Relaxed structures: R-3m TlSbTe2(0001) on P63/mmc MoSe2(0001)

4 cells of TlSbTe2(0001) on 7 of MoSe2(0001), with [2-1-10] along [5-4-10]; the film is strained by −1.6% and −1.6% in the plane and +2.2% along its normal. The learned potential PET-MAD placed the film on the substrate, for up to three pairs of terminations. DFT then relaxed up to 6 Å on each side of the interface, with the rest of the substrate held and the rest of the film rigid, and the same atoms of each slab alone.

The interface (28 Mo, 12 Sb, 56 Se, 24 Te and 12 Tl atoms), relaxed in r2SCAN+rVV10:
132
Lattice="-1.655 8.5995 0 -6.6199 -5.733 0 0 0 64" pbc="T T F"
Se -6.615 -1.911 7.419
Se -3.305 -1.911 7.419
Se -4.96 0.955 7.419
Se -1.65 0.955 7.419
Se -6.615 3.822 7.419
Se -3.305 3.822 7.419
Se -1.65 6.688 7.419
Mo -6.617 -3.823 9.073
Mo -4.962 -0.956 9.073
Mo -1.652 -0.956 9.073
Mo -6.617 1.91 9.073
Mo -3.307 1.91 9.073
Mo -4.962 4.777 9.073
Mo -1.652 4.777 9.073
Se -6.617 -1.912 10.722
Se -3.307 -1.912 10.722
Se -4.962 0.954 10.722
Se -1.653 0.954 10.722
Se -6.617 3.821 10.722
Se -3.308 3.821 10.722
Se -1.653 6.687 10.722
Se -6.62 -3.822 14.007
Se -4.965 -0.955 14.007
Se -1.655 -0.956 14.007
Se -6.62 1.911 14.007
Se -3.31 1.911 14.007
Se -4.965 4.777 14.007
Se -1.655 4.777 14.007
Mo -6.62 -1.911 15.666
Mo -3.31 -1.911 15.666
Mo -4.965 0.956 15.666
Mo -1.655 0.955 15.666
Mo -6.62 3.822 15.666
Mo -3.31 3.822 15.666
Mo -1.655 6.689 15.666
Se -6.62 -3.822 17.326
Se -4.965 -0.955 17.326
Se -1.655 -0.956 17.326
Se -6.62 1.911 17.326
Se -3.31 1.911 17.326
Se -4.965 4.777 17.326
Se -1.655 4.777 17.326
Se -6.62 -1.911 20.57
Se -3.31 -1.911 20.57
Se -4.965 0.956 20.57
Se -1.655 0.955 20.57
Se -6.62 3.822 20.57
Se -3.31 3.822 20.57
Se -1.655 6.689 20.57
Mo -6.62 -3.822 22.229
Mo -4.965 -0.955 22.229
Mo -1.655 -0.956 22.229
Mo -6.62 1.911 22.229
Mo -3.31 1.911 22.229
Mo -4.965 4.777 22.229
Mo -1.655 4.777 22.229
Se -6.62 -1.911 23.889
Se -3.31 -1.911 23.889
Se -4.965 0.956 23.889
Se -1.655 0.955 23.889
Se -6.62 3.822 23.889
Se -3.31 3.822 23.889
Se -1.655 6.689 23.889
Se -6.593 -3.821 27.14
Se -4.949 -0.951 27.136
Se -1.632 -0.96 27.137
Se -6.596 1.911 27.146
Se -3.283 1.913 27.14
Se -4.947 4.771 27.134
Se -1.634 4.783 27.138
Mo -6.603 -1.907 28.794
Mo -3.298 -1.92 28.783
Mo -4.937 0.954 28.798
Mo -1.625 0.952 28.793
Mo -6.595 3.823 28.803
Mo -3.287 3.831 28.793
Mo -1.632 6.684 28.8
Se -1.651 -0.967 30.434
Se -3.271 1.921 30.439
Se -6.596 -3.816 30.456
Se -4.943 -0.961 30.452
Se -6.592 1.91 30.457
Se -4.942 4.78 30.46
Se -1.634 4.779 30.464
Tl -4.621 1.113 33.34
Tl -0.316 -0.211 33.353
Te -2.875 5.9 35.134
Te -5.389 -1.319 35.174
Te -2.05 1.703 35.172
Te -6.125 3.16 35.235
Sb -2.878 -0.788 36.773
Sb -7.026 0.644 36.803
Sb -6.207 -3.672 37.077
Sb -3.714 3.497 37.082
Te -3.706 -3.135 38.682
Te -0.4 -0.288 38.699
Te -4.518 1.158 38.697
Te -1.202 4.037 38.699
Tl -5.355 -1.238 40.9
Tl -2.045 1.628 40.9
Tl -6.182 3.062 40.9
Tl -2.872 5.928 40.9
Te -6.182 -3.627 43.11
Te -2.872 -0.76 43.11
Te -7.01 0.673 43.11
Te -3.7 3.539 43.11
Sb -3.7 -3.149 44.863
Sb -0.39 -0.283 44.863
Sb -4.527 1.151 44.863
Sb -1.217 4.017 44.863
Te -5.355 -1.238 46.617
Te -2.045 1.628 46.617
Te -6.182 3.062 46.617
Te -2.872 5.928 46.617
Tl -6.182 -3.627 48.826
Tl -2.872 -0.76 48.826
Tl -7.01 0.673 48.826
Tl -3.7 3.539 48.826
Te -3.7 -3.149 51.036
Te -0.39 -0.283 51.036
Te -4.527 1.151 51.036
Te -1.217 4.017 51.036
Sb -5.336 -1.18 52.654
Sb -2.853 5.986 52.654
Sb -2.041 1.652 52.982
Sb -6.178 3.085 52.982
Te -6.174 -3.605 54.624
Te -2.881 -0.791 54.566
Te -7.018 0.643 54.566
Te -3.692 3.562 54.624
Tl -0.395 -0.298 56.552
Tl -4.532 1.136 56.552

The strained slab of R-3m TlSbTe2(0001) alone (12 Sb, 24 Te and 12 Tl atoms), relaxed in r2SCAN+rVV10:
48
Lattice="-1.655 8.5995 0 -6.6199 -5.733 0 0 0 38.4" pbc="T T F"
Tl -0.382 -0.262 7.565
Tl -4.519 1.17 7.565
Te -5.359 -1.255 9.466
Te -2.026 1.679 9.511
Te -6.163 3.112 9.51
Te -2.877 5.912 9.466
Sb -2.877 -0.778 11.099
Sb -7.014 0.655 11.099
Sb -6.2 -3.682 11.409
Sb -3.718 3.485 11.41
Te -3.693 -3.132 13.005
Te -0.386 -0.276 13.02
Te -4.523 1.157 13.019
Te -1.21 4.034 13.005
Tl -5.351 -1.237 15.258
Tl -2.041 1.629 15.258
Tl -6.179 3.062 15.258
Tl -2.869 5.929 15.258
Te -6.179 -3.626 17.468
Te -2.869 -0.76 17.468
Te -7.006 0.674 17.468
Te -3.696 3.54 17.468
Sb -3.696 -3.148 19.221
Sb -0.386 -0.282 19.221
Sb -4.524 1.151 19.221
Sb -1.214 4.018 19.221
Te -5.351 -1.237 20.975
Te -2.041 1.629 20.975
Te -6.179 3.062 20.975
Te -2.869 5.929 20.975
Tl -6.179 -3.626 23.184
Tl -2.869 -0.76 23.184
Tl -7.006 0.674 23.184
Tl -3.696 3.54 23.184
Te -3.696 -3.148 25.394
Te -0.386 -0.282 25.394
Te -4.524 1.151 25.394
Te -1.214 4.018 25.394
Sb -5.332 -1.18 27.012
Sb -2.85 5.987 27.012
Sb -2.037 1.652 27.34
Sb -6.175 3.086 27.34
Te -2.877 -0.79 28.924
Te -7.015 0.643 28.924
Te -6.171 -3.604 28.982
Te -3.688 3.562 28.982
Tl -0.391 -0.297 30.91
Tl -4.529 1.136 30.91
